Relaxed structures: Pm-3m TbMg(111) on Fm-3m HfO2(111)

3 cells of TbMg(111) on 7 of HfO2(111), with [11-2] along [2-31]; the film is strained by +1.6% and +1.6% in the plane and −0.2% along its normal. The learned potential PET-MAD placed the film on the substrate, for up to three pairs of terminations. DFT then relaxed up to 6 Å on each side of the interface, with the rest of the substrate held and the rest of the film rigid, and the same atoms of each slab alone.

The interface (49 Hf, 18 Mg, 98 O and 18 Tb atoms), relaxed in r2SCAN+rVV10:
183
Lattice="-1.7812 9.2553 0 -7.1247 -6.1702 0 0 0 46.08" pbc="T T F"
O -7.123 -4.114 6.703
O -5.342 -1.029 6.703
O -1.779 -1.029 6.703
O -7.123 2.056 6.703
O -3.56 2.056 6.703
O -5.342 5.142 6.703
O -1.779 5.141 6.703
Hf -5.346 -3.091 7.502
Hf -7.128 -0.006 7.502
Hf -3.565 -0.006 7.502
Hf -5.346 3.079 7.502
Hf -1.784 3.079 7.502
Hf -3.565 6.164 7.502
Hf -1.784 9.249 7.502
O -7.124 -2.058 8.234
O -3.561 -2.058 8.234
O -5.343 1.027 8.234
O -1.78 1.027 8.234
O -7.124 4.112 8.234
O -3.561 4.112 8.234
O -1.78 7.197 8.234
O -5.343 -3.087 9.636
O -7.125 -0.002 9.636
O -3.562 -0.002 9.636
O -5.343 3.083 9.636
O -1.781 3.083 9.636
O -3.562 6.168 9.636
O -1.781 9.254 9.636
Hf -7.131 -2.059 10.378
Hf -3.568 -2.059 10.378
Hf -5.35 1.026 10.378
Hf -1.787 1.026 10.378
Hf -7.131 4.111 10.378
Hf -3.568 4.111 10.378
Hf -1.787 7.197 10.378
O -7.125 -4.115 11.105
O -5.344 -1.03 11.105
O -1.781 -1.03 11.105
O -7.125 2.055 11.105
O -3.563 2.055 11.105
O -5.344 5.14 11.105
O -1.782 5.14 11.105
O -7.125 -2.057 12.573
O -3.562 -2.057 12.573
O -5.343 1.028 12.573
O -1.781 1.028 12.573
O -7.125 4.114 12.573
O -3.562 4.114 12.573
O -1.781 7.199 12.573
Hf -7.125 -4.114 13.3
Hf -5.343 -1.028 13.3
Hf -1.781 -1.028 13.3
Hf -7.125 2.057 13.3
Hf -3.562 2.057 13.3
Hf -5.343 5.142 13.3
Hf -1.781 5.142 13.3
O -5.343 -3.085 14.027
O -7.125 0 14.027
O -3.562 0 14.027
O 0 0 14.027
O -5.343 3.085 14.027
O -1.781 3.085 14.027
O -3.562 6.17 14.027
O -7.125 -4.114 15.482
O -5.343 -1.028 15.482
O -1.781 -1.028 15.482
O -7.125 2.057 15.482
O -3.562 2.057 15.482
O -5.343 5.142 15.482
O -1.781 5.142 15.482
Hf -5.343 -3.085 16.209
Hf -7.125 0 16.209
Hf -3.562 0 16.209
Hf 0 0 16.209
Hf -5.343 3.085 16.209
Hf -1.781 3.085 16.209
Hf -3.562 6.17 16.209
O -7.125 -2.057 16.936
O -3.562 -2.057 16.936
O -5.343 1.028 16.936
O -1.781 1.028 16.936
O -7.125 4.114 16.936
O -3.562 4.114 16.936
O -1.781 7.199 16.936
O -5.343 -3.085 18.39
O -7.125 0 18.39
O -3.562 0 18.39
O 0 0 18.39
O -5.343 3.085 18.39
O -1.781 3.085 18.39
O -3.562 6.17 18.39
Hf -7.125 -2.057 19.117
Hf -3.562 -2.057 19.117
Hf -5.343 1.028 19.117
Hf -1.781 1.028 19.117
Hf -7.125 4.114 19.117
Hf -3.562 4.114 19.117
Hf -1.781 7.199 19.117
O -7.125 -4.114 19.845
O -5.343 -1.028 19.845
O -1.781 -1.028 19.845
O -7.125 2.057 19.845
O -3.562 2.057 19.845
O -5.343 5.142 19.845
O -1.781 5.142 19.845
O -7.105 -2.039 21.313
O -5.449 1.021 21.287
O -1.688 0.991 21.261
O -3.604 4.189 21.274
O -1.751 7.207 21.308
O -3.563 -2.116 21.35
O -7.095 4.092 21.374
Hf -1.816 -0.994 22.049
Hf -7.136 2.036 22.023
Hf -3.533 2.035 21.989
Hf -5.337 5.113 22.023
Hf -1.789 5.088 22.045
Hf -7.182 -4.066 22.057
Hf -5.299 -0.996 22.059
O -3.561 0.075 22.538
O -1.849 3.05 22.598
O -5.388 -3.059 22.829
O -0.023 -0.013 22.832
O -5.203 3.016 22.811
O -3.492 6.198 22.824
O -7.167 -0.042 22.855
O -5.188 -0.942 24.231
O -1.949 -0.949 24.237
O -7.036 2.103 24.191
O -5.355 5.088 24.152
O -7.239 -4.048 24.253
O -1.817 4.945 24.289
O -3.502 2.009 24.491
Hf -5.341 -3.058 24.89
Hf -7.16 -0.007 24.911
Hf -5.325 3.095 24.922
Hf -3.55 6.195 24.882
Hf -1.79 9.229 24.884
Hf -3.569 0.023 25.313
Hf -1.795 3.045 25.275
O -1.792 7.198 25.496
O -7.147 4.146 25.735
O -3.556 -2.227 25.807
O -6.964 -1.965 25.772
O -5.545 0.983 25.945
O -3.707 4.287 25.933
O -1.572 0.88 25.966
Mg -7.083 3.936 27.746
Mg -7.37 -2.056 27.765
Mg -3.394 -1.882 27.789
Tb -5.405 0.739 28.168
Tb -1.56 1.055 28.188
Tb -3.613 4.309 28.154
Mg -1.76 7.185 29.192
Mg -5.333 -3.039 29.743
Mg -3.554 2.078 30.184
Tb -2.818 -1.157 30.834
Tb -6.669 3.092 30.763
Tb -1.079 4.327 30.839
Mg -5.768 0.076 31.75
Mg -0.63 1.165 31.746
Mg -4.147 5.042 31.745
Tb -5.293 -3.047 32.988
Tb -3.512 2.095 32.988
Tb -1.731 7.236 32.988
Mg -2.918 -0.991 34.079
Mg -6.48 3.123 34.079
Mg -1.137 4.151 34.079
Tb -5.89 0.035 35.166
Tb -0.546 1.063 35.166
Tb -4.109 5.177 35.166
Mg -5.291 -3.051 36.231
Mg -3.51 2.091 36.231
Mg -1.728 7.233 36.231
Tb -2.914 -0.997 37.403
Tb -6.477 3.116 37.403
Tb -1.133 4.144 37.403
Mg -5.881 0.033 38.44
Mg -0.537 1.061 38.44
Mg -4.1 5.175 38.44
Tb -5.291 -3.054 39.366
Tb -3.51 2.088 39.366
Tb -1.729 7.23 39.366

The strained slab of Pm-3m TbMg(111) alone (18 Mg and 18 Tb atoms), relaxed in r2SCAN+rVV10:
36
Lattice="-1.7812 9.2553 0 -7.1247 -6.1702 0 0 0 25.6" pbc="T T F"
Mg -2.974 -1.017 6.989
Mg -6.537 3.096 6.989
Mg -1.193 4.125 6.989
Tb -5.938 0.009 8.071
Tb -0.595 1.038 8.071
Tb -4.157 5.151 8.071
Mg -5.347 -3.075 8.777
Mg -3.566 2.067 8.777
Mg -1.785 7.208 8.777
Tb -2.972 -1.019 10.047
Tb -6.535 3.095 10.047
Tb -1.191 4.123 10.047
Mg -5.929 0.004 11.206
Mg -0.586 1.033 11.206
Mg -4.148 5.146 11.206
Tb -5.337 -3.081 12.213
Tb -3.556 2.061 12.213
Tb -1.775 7.203 12.213
Mg -2.962 -1.024 13.304
Mg -6.525 3.089 13.304
Mg -1.181 4.117 13.304
Tb -5.934 0.001 14.391
Tb -0.591 1.03 14.391
Tb -4.153 5.143 14.391
Mg -5.335 -3.084 15.455
Mg -3.554 2.058 15.455
Mg -1.773 7.199 15.455
Tb -2.958 -1.031 16.627
Tb -6.521 3.082 16.627
Tb -1.177 4.111 16.627
Mg -5.925 -0.001 17.665
Mg -0.582 1.028 17.665
Mg -4.144 5.141 17.665
Tb -5.335 -3.088 18.59
Tb -3.554 2.054 18.59
Tb -1.773 7.196 18.59

The interface (49 Hf, 18 Mg, 98 O and 18 Tb atoms), relaxed in r2SCAN+rVV10:
183
Lattice="-1.7812 9.2553 0 -7.1247 -6.1702 0 0 0 48" pbc="T T F"
O -7.123 -4.114 7.362
O -5.342 -1.029 7.362
O -1.779 -1.029 7.362
O -7.123 2.056 7.362
O -3.56 2.056 7.362
O -5.342 5.142 7.362
O -1.779 5.141 7.362
Hf -5.346 -3.091 8.161
Hf -7.128 -0.006 8.161
Hf -3.565 -0.006 8.161
Hf -5.346 3.079 8.161
Hf -1.784 3.079 8.161
Hf -3.565 6.164 8.161
Hf -1.784 9.249 8.161
O -7.124 -2.058 8.893
O -3.561 -2.058 8.893
O -5.343 1.027 8.893
O -1.78 1.027 8.893
O -7.124 4.112 8.893
O -3.561 4.112 8.893
O -1.78 7.197 8.893
O -5.343 -3.087 10.295
O -7.125 -0.002 10.295
O -3.562 -0.002 10.295
O -5.343 3.083 10.295
O -1.781 3.083 10.295
O -3.562 6.168 10.295
O -1.781 9.254 10.295
Hf -7.131 -2.059 11.037
Hf -3.568 -2.059 11.037
Hf -5.35 1.026 11.037
Hf -1.787 1.026 11.037
Hf -7.131 4.111 11.037
Hf -3.568 4.111 11.037
Hf -1.787 7.197 11.037
O -7.125 -4.115 11.764
O -5.344 -1.03 11.764
O -1.781 -1.03 11.764
O -7.125 2.055 11.764
O -3.563 2.055 11.764
O -5.344 5.14 11.764
O -1.782 5.14 11.764
O -7.125 -2.057 13.232
O -3.562 -2.057 13.232
O -5.343 1.028 13.232
O -1.781 1.028 13.232
O -7.125 4.114 13.232
O -3.562 4.114 13.232
O -1.781 7.199 13.232
Hf -7.125 -4.114 13.959
Hf -5.343 -1.028 13.959
Hf -1.781 -1.028 13.959
Hf -7.125 2.057 13.959
Hf -3.562 2.057 13.959
Hf -5.343 5.142 13.959
Hf -1.781 5.142 13.959
O -5.343 -3.085 14.686
O -7.125 0 14.686
O -3.562 0 14.686
O 0 0 14.686
O -5.343 3.085 14.686
O -1.781 3.085 14.686
O -3.562 6.17 14.686
O -7.125 -4.114 16.14
O -5.343 -1.028 16.14
O -1.781 -1.028 16.14
O -7.125 2.057 16.14
O -3.562 2.057 16.14
O -5.343 5.142 16.14
O -1.781 5.142 16.14
Hf -5.343 -3.085 16.868
Hf -7.125 0 16.868
Hf -3.562 0 16.868
Hf 0 0 16.868
Hf -5.343 3.085 16.868
Hf -1.781 3.085 16.868
Hf -3.562 6.17 16.868
O -7.125 -2.057 17.595
O -3.562 -2.057 17.595
O -5.343 1.028 17.595
O -1.781 1.028 17.595
O -7.125 4.114 17.595
O -3.562 4.114 17.595
O -1.781 7.199 17.595
O -5.343 -3.085 19.049
O -7.125 0 19.049
O -3.562 0 19.049
O 0 0 19.049
O -5.343 3.085 19.049
O -1.781 3.085 19.049
O -3.562 6.17 19.049
Hf -7.125 -2.057 19.776
Hf -3.562 -2.057 19.776
Hf -5.343 1.028 19.776
Hf -1.781 1.028 19.776
Hf -7.125 4.114 19.776
Hf -3.562 4.114 19.776
Hf -1.781 7.199 19.776
O -7.125 -4.114 20.503
O -5.343 -1.028 20.503
O -1.781 -1.028 20.503
O -7.125 2.057 20.503
O -3.562 2.057 20.503
O -5.343 5.142 20.503
O -1.781 5.142 20.503
O -3.45 -2.052 21.927
O -5.343 1.094 21.934
O -3.494 4.085 21.947
O -7.226 -2.048 21.972
O -1.86 0.995 21.993
O -7.124 4.073 21.995
O -1.782 7.161 22.069
Hf -5.361 -1.05 22.61
Hf -1.804 -0.993 22.677
Hf -7.119 2.054 22.663
Hf -3.595 2.063 22.699
Hf -7.047 -4.077 22.769
Hf -1.793 5.103 22.76
Hf -5.381 5.197 22.756
O -5.317 -2.987 23.182
O -0.052 0.047 23.427
O -3.703 -0.109 23.49
O -6.948 -0.016 23.495
O -1.835 3.002 23.53
O -5.266 3.195 23.454
O -3.585 5.995 23.573
O -7.106 2.125 24.726
O -1.839 -1.099 24.784
O -6.899 -4.045 24.866
O -1.567 5.123 24.945
O -3.762 1.872 24.968
O -5.613 5.25 25.054
Hf -7.133 -6.119 25.529
O -5.407 -1.075 25.5
Hf -3.448 -0.134 25.608
Hf -7.096 0.236 25.632
Hf -1.837 2.988 25.594
Hf -5.354 3.187 25.561
Hf -3.463 6.124 25.666
O -1.727 0.975 26.214
O -3.537 4.095 26.158
Hf -5.403 -3.115 26.294
O -1.78 7.315 26.294
O -3.237 -2.031 26.681
O -7.265 3.872 26.653
O -7.425 -2.607 26.83
O -5.844 1.51 26.751
Tb -6.732 2.559 28.522
Tb -3.106 -1.809 28.865
Tb -0.819 3.655 28.926
Mg -3.513 1.478 29.606
Mg -1.79 6.625 29.765
Mg -5.261 -3.727 29.882
Tb -4.067 4.49 30.827
Tb -5.888 -0.504 30.889
Tb -0.696 0.438 30.937
Mg -6.548 2.545 31.922
Mg -2.978 -1.693 32.049
Mg -1.146 3.556 32.075
Tb -5.35 -3.662 33.031
Tb -3.57 1.461 32.972
Tb -1.773 6.615 33.014
Mg -5.964 -0.579 34.144
Mg -0.62 0.449 34.144
Mg -4.182 4.563 34.144
Tb -2.995 -1.607 35.236
Tb -6.557 2.506 35.236
Tb -1.214 3.534 35.236
Mg -5.369 -3.669 36.239
Mg -3.588 1.473 36.239
Mg -1.807 6.615 36.239
Tb -5.959 -0.581 37.411
Tb -0.616 0.448 37.411
Tb -4.178 4.561 37.411
Mg -2.989 -1.615 38.666
Mg -6.552 2.499 38.666
Mg -1.208 3.527 38.666
Tb -5.365 -3.67 39.402
Tb -3.584 1.471 39.402
Tb -1.803 6.613 39.402
Mg -5.962 -0.586 40.44
Mg -0.618 0.443 40.44
Mg -4.181 4.556 40.44

The strained slab of Pm-3m TbMg(111) alone (18 Mg and 18 Tb atoms), relaxed in r2SCAN+rVV10:
36
Lattice="-1.7812 9.2553 0 -7.1247 -6.1702 0 0 0 25.6" pbc="T T F"
Tb -2.919 -1.701 7.014
Tb -6.48 2.412 7.015
Tb -1.136 3.435 7.014
Mg -5.282 -3.762 7.945
Mg -3.502 1.38 7.947
Mg -1.72 6.52 7.94
Tb -5.882 -0.675 8.999
Tb -0.537 0.35 8.998
Tb -4.099 4.467 8.999
Mg -2.907 -1.704 10.166
Mg -6.468 2.408 10.166
Mg -1.125 3.434 10.165
Tb -5.282 -3.76 11.178
Tb -3.504 1.382 11.18
Tb -1.721 6.523 11.176
Mg -5.891 -0.669 12.301
Mg -0.548 0.36 12.301
Mg -4.11 4.473 12.301
Tb -2.923 -1.697 13.392
Tb -6.485 2.416 13.392
Tb -1.142 3.445 13.392
Mg -5.297 -3.758 14.396
Mg -3.516 1.384 14.396
Mg -1.735 6.526 14.396
Tb -5.887 -0.67 15.568
Tb -0.544 0.358 15.568
Tb -4.106 4.471 15.568
Mg -2.917 -1.704 16.823
Mg -6.48 2.409 16.823
Mg -1.136 3.438 16.823
Tb -5.293 -3.76 17.558
Tb -3.512 1.382 17.558
Tb -1.731 6.524 17.558
Mg -5.89 -0.675 18.597
Mg -0.546 0.353 18.597
Mg -4.108 4.467 18.597
